AgPbInS3 (Cm)

This crystal was built from AgCdInS3 (Cm; itself a constructed crystal) by replacing Cd by Pb.

Method
Structure relaxed by r2SCAN in our DFT code. Also run on that structure: the hybrid HSE06 (VASP). Relaxed separately: PBEsol (our DFT code) and the hybrid HISS+SOC (our DFT code).

Computing times, on virtual CPUs of a shared AMD EPYC server
Method | k-points | One run
r2SCAN (our DFT code) | 6×5×6 | 70 s on 1 CPU
r2SCAN (VASP) | 6×5×6 | not given
PBEsol (our DFT code) | 6×5×6 | 43 s on 1 CPU
MS2 (GPAW) | 6×5×6 | not given
SCAN+rVV10 (VASP) | 6×5×6 | not given
HSE06 (VASP) | 4×3×4 | not given
HISS+SOC (our DFT code) | 4×3×4 | 3.2 min on 4 CPUs
One run is the wall time to compute the 6-atom cell from scratch, at fixed geometry with those k-points, plus any analysis of its bands, orbitals and charges, which differs between methods. Semilocal runs correct the energies, forces and stresses of HISS+SOC (our DFT code) for a coarse k-mesh, and a single run's time leaves them out.

The formation energy's elemental references include the S8 molecule. HISS is a doubly range-separated hybrid on PBE, with exact exchange only at middle range.

Structure
The crystal is monoclinic (Cm). Its primitive cell in fractional coordinates:
a, b, c = 4.075, 6.55, 6.841 Å; α, β, γ = 109.79°, 107.33°, 90°
S 0.8488 0.1596 0.6976
S 0.4841 0.7368 0.9682
S 0.1493 0.3716 0.2985
Ag 0.9993 0.9848 0.9985
Pb 0.6791 0.6765 0.3582
In 0.3405 0.3696 0.681

In has 4 S at 2.47 to 2.50 Å; Ag has 4 S at 2.57 to 2.60 Å; Pb has 4 S at 2.71 to 3.15 Å.

Stability
At 0 K, r2SCAN finds no imaginary vibration at the zone centre, though PBEsol finds almost no stiffness against one strain.

Properties
Property | Method and value
Band gap (eV) | r2SCAN gives 1.77, HSE06 gives 2.41, PBEsol gives 1.33, HISS+SOC gives 2.50
Formation energy (eV/atom) | r2SCAN gives −0.543, PBEsol gives −0.387
Volume per atom (Å³) | r2SCAN gives 27.17, PBEsol gives 26.28, HISS+SOC gives 27.00
Mean static permittivity | PBEsol gives 11.8
Harmonic-mean electron mass (m_e) | HISS+SOC gives 0.571
Mean electronic permittivity | PBEsol gives 7.82
Highest TO phonon at Γ (cm⁻¹) | r2SCAN gives 305, PBEsol gives 303

In r2SCAN the gap is indirect; the valence edge is mainly S p and Ag d.